Relaxed structures: Ibam SiSe2(110) on Fd-3m C(100)

2 cells of SiSe2(110) on 10 of C(100), with [001] along [01-3]; the film is strained by −0.9% and −3.8% in the plane and +0.8% along its normal. The learned potential PET-MAD placed the film on the substrate, for up to three pairs of terminations. DFT then relaxed up to 6 Å on each side of the interface, with the rest of the substrate held and the rest of the film rigid, and the same atoms of each slab alone.

The interface (160 C, 20 H, 32 Se and 16 Si atoms), relaxed in r2SCAN+rVV10:
228
Lattice="2.5165 5.0329 0 -10.0658 5.0329 0 0 0 50.4" pbc="T T F"
H -0.246 1.26 7.5
H -5.279 3.776 7.5
H -2.762 3.776 7.5
H -0.246 3.776 7.5
H -7.795 6.293 7.5
H -5.279 6.293 7.5
H -2.762 6.293 7.5
H -0.246 6.293 7.5
H -7.795 8.809 7.5
H -5.279 8.809 7.5
H -1.362 1.256 8.265
H -6.395 3.772 8.265
H -3.878 3.772 8.265
H -1.362 3.772 8.265
H 1.155 3.772 8.265
H -8.911 6.288 8.265
H -6.395 6.288 8.265
H -3.878 6.288 8.265
H -1.362 6.288 8.265
H -6.395 8.805 8.265
C -2.368 1.259 8.517
C 0.149 1.259 8.517
C -7.401 3.776 8.517
C -4.884 3.776 8.517
C -2.368 3.775 8.517
C 0.148 3.775 8.517
C -7.401 6.292 8.517
C -4.884 6.292 8.517
C -2.368 6.292 8.517
C -7.401 8.808 8.517
C -2.522 2.517 9.352
C -0.005 2.517 9.352
C -7.555 5.034 9.352
C -5.038 5.034 9.352
C -2.522 5.034 9.352
C -0.005 5.034 9.352
C 2.511 5.034 9.352
C -7.555 7.55 9.352
C -5.038 7.55 9.352
C -2.522 7.55 9.352
C -3.776 2.517 10.251
C -1.26 2.517 10.251
C 1.257 2.517 10.251
C -8.809 5.033 10.251
C -6.293 5.033 10.251
C -3.776 5.033 10.251
C -1.26 5.033 10.251
C 1.257 5.033 10.251
C -6.293 7.55 10.251
C -3.776 7.55 10.251
C -1.258 1.258 11.134
C -6.291 3.775 11.134
C -3.774 3.775 11.134
C -1.258 3.775 11.134
C 1.259 3.774 11.134
C -8.807 6.291 11.134
C -6.291 6.291 11.134
C -3.774 6.291 11.134
C -1.258 6.291 11.134
C -6.291 8.807 11.134
C -2.517 1.258 12.022
C 0 1.258 12.022
C -7.549 3.774 12.022
C -5.033 3.774 12.022
C -2.517 3.774 12.022
C 0 3.774 12.022
C -7.55 6.291 12.022
C -5.033 6.291 12.022
C -2.517 6.291 12.022
C -7.55 8.807 12.022
C 0 0 12.908
C -5.033 2.517 12.908
C -2.517 2.517 12.908
C 0 2.517 12.908
C -7.549 5.033 12.908
C -5.033 5.033 12.908
C -2.517 5.033 12.908
C 0 5.033 12.908
C -7.549 7.549 12.908
C -5.033 7.549 12.908
C -3.775 2.517 13.798
C -1.258 2.517 13.798
C 1.258 2.517 13.798
C -8.808 5.033 13.798
C -6.291 5.033 13.798
C -3.775 5.033 13.798
C -1.258 5.033 13.798
C 1.258 5.033 13.798
C -6.291 7.549 13.798
C -3.775 7.549 13.798
C -1.258 1.258 14.687
C -6.291 3.775 14.687
C -3.775 3.775 14.687
C -1.258 3.775 14.687
C 1.258 3.775 14.687
C -8.808 6.291 14.687
C -6.291 6.291 14.687
C -3.775 6.291 14.687
C -1.258 6.291 14.687
C -6.291 8.808 14.687
C -2.516 1.258 15.577
C 0 1.258 15.577
C -7.549 3.775 15.577
C -5.033 3.775 15.577
C -2.517 3.775 15.577
C 0 3.775 15.577
C -7.549 6.291 15.577
C -5.033 6.291 15.577
C -2.517 6.291 15.577
C -7.549 8.808 15.577
C 0 0 16.467
C -5.033 2.517 16.467
C -2.517 2.517 16.467
C 0 2.517 16.467
C -7.549 5.033 16.467
C -5.033 5.033 16.467
C -2.517 5.033 16.467
C 0 5.033 16.467
C -7.549 7.549 16.467
C -5.033 7.549 16.467
C -3.775 2.517 17.356
C -1.258 2.517 17.356
C 1.258 2.517 17.356
C -8.808 5.033 17.356
C -6.291 5.033 17.356
C -3.775 5.033 17.356
C -1.258 5.033 17.356
C 1.258 5.033 17.356
C -6.291 7.549 17.356
C -3.775 7.549 17.356
C -6.281 3.775 18.238
C -3.775 3.774 18.241
C -1.263 3.773 18.233
C -6.286 6.293 18.234
C -3.769 6.293 18.239
C -1.265 6.292 18.237
C -1.259 1.243 18.252
C 1.26 3.761 18.27
C -8.811 6.305 18.265
C -6.295 8.822 18.253
C -5.026 3.743 19.15
C -0.018 3.735 19.139
C -7.538 3.804 19.098
C -2.521 3.798 19.106
C -7.537 6.335 19.141
C -5.024 6.266 19.102
C -2.517 6.329 19.147
C -0.013 6.258 19.104
C -0.009 1.248 19.19
C -7.547 8.815 19.204
C -2.532 2.51 19.91
C -5.011 7.553 19.902
C -5.021 4.936 20.024
C -0.027 4.939 20.009
C -7.511 5.124 19.991
C -2.522 5.136 20.022
C -0.005 0.008 20.111
C -5.029 2.519 20.13
C -0.046 2.497 20.088
C -7.511 7.556 20.104
C -1.373 2.504 20.933
C -6.27 5.039 20.945
C -1.276 5.027 20.948
C -6.173 7.559 20.929
C -3.853 7.553 20.945
C -3.69 2.513 20.951
C 1.21 2.503 21.034
C -3.767 5.032 20.959
C 1.198 4.988 21.008
C -8.749 5.095 20.993
C -1.849 1.238 21.622
C -6.83 3.794 21.627
C -3.214 3.784 21.638
C -1.826 3.779 21.613
C -5.715 6.286 21.614
C -4.329 6.283 21.63
C -0.719 6.27 21.635
C -5.7 8.837 21.596
C 1.123 3.758 21.832
C -8.7 6.306 21.814
Se -7.862 8.47 23.396
Se -5.167 4.013 24.091
Se -1.203 2.102 24.615
Si 2.254 5.116 25.039
Se -1.923 5.547 25.127
Si 0.957 2.508 25.158
Se -8.155 5.53 25.486
Si -4.034 5.021 25.769
Si -2.779 7.547 25.771
Se -4.919 7.035 26.347
Se 1.362 3.994 26.814
Se -4.17 3.521 27.471
Se -7.682 5.306 29.09
Se -1.391 5.306 29.09
Se -0.827 1.866 30.38
Se -4.602 6.899 30.38
Si -1.717 3.899 30.84
Si -6.767 6.415 30.846
Si -0.475 6.415 30.846
Si -5.492 8.932 30.84
Se -3.88 3.417 31.31
Se -7.654 8.45 31.31
Se -7.097 5.011 32.597
Se -0.806 5.011 32.597
Se -0.431 1.681 34.231
Se -4.206 6.714 34.231
Se -3.643 3.274 35.521
Se -7.417 8.306 35.521
Si 0.484 2.79 35.987
Si -4.533 5.307 35.981
Si 1.759 5.307 35.981
Si -3.291 7.823 35.987
Se -6.695 4.824 36.451
Se -0.404 4.824 36.451
Se 0.153 1.385 37.738
Se -3.621 6.418 37.738
Se -3.135 3.042 39.343
Se -6.91 8.075 39.343
Se -6.332 4.642 40.705
Se -0.041 4.642 40.705
Si -2.222 4.158 41.093
Si -7.255 6.676 41.095
Si -0.964 6.676 41.095
Si -5.997 9.191 41.093
Se -9.43 6.191 41.504
Se -3.139 6.191 41.504
Se -2.572 2.761 42.843
Se -6.346 7.794 42.843

The strained slab of Ibam SiSe2(110) alone (32 Se and 16 Si atoms), relaxed in r2SCAN+rVV10:
48
Lattice="2.5165 5.0329 0 -10.0658 5.0329 0 0 0 32" pbc="T T F"
Se -4.901 3.867 6.581
Se 1.388 3.866 6.575
Se -8.107 5.468 7.898
Se -1.814 5.469 7.901
Si 1.044 2.468 8.324
Si -3.989 4.981 8.33
Si 2.3 4.979 8.325
Si -2.728 7.502 8.33
Se -1.138 1.983 8.722
Se -4.91 7.017 8.73
Se -4.326 3.579 10.085
Se -8.104 8.612 10.079
Se -7.633 5.23 11.675
Se -1.342 5.23 11.675
Se -0.779 1.79 12.965
Se -4.553 6.823 12.965
Si -1.669 3.823 13.425
Si -6.718 6.339 13.431
Si -0.427 6.339 13.431
Si -5.443 8.856 13.425
Se -3.831 3.34 13.895
Se -7.606 8.373 13.895
Se -7.049 4.935 15.182
Se -0.758 4.935 15.182
Se -0.383 1.605 16.816
Se -4.157 6.638 16.816
Se -3.594 3.198 18.106
Se -7.369 8.23 18.106
Si 0.533 2.714 18.572
Si -4.484 5.231 18.566
Si 1.807 5.231 18.566
Si -3.242 7.747 18.572
Se -6.646 4.748 19.036
Se -0.355 4.748 19.036
Se 0.202 1.309 20.323
Se -3.573 6.342 20.323
Se -3.086 2.966 21.928
Se -6.861 7.998 21.928
Se -6.283 4.566 23.29
Se 0.008 4.566 23.29
Si -2.174 4.082 23.678
Si -7.206 6.6 23.68
Si -0.915 6.6 23.68
Si -5.948 9.115 23.678
Se -9.381 6.115 24.089
Se -3.09 6.115 24.089
Se -2.523 2.685 25.427
Se -6.298 7.718 25.427
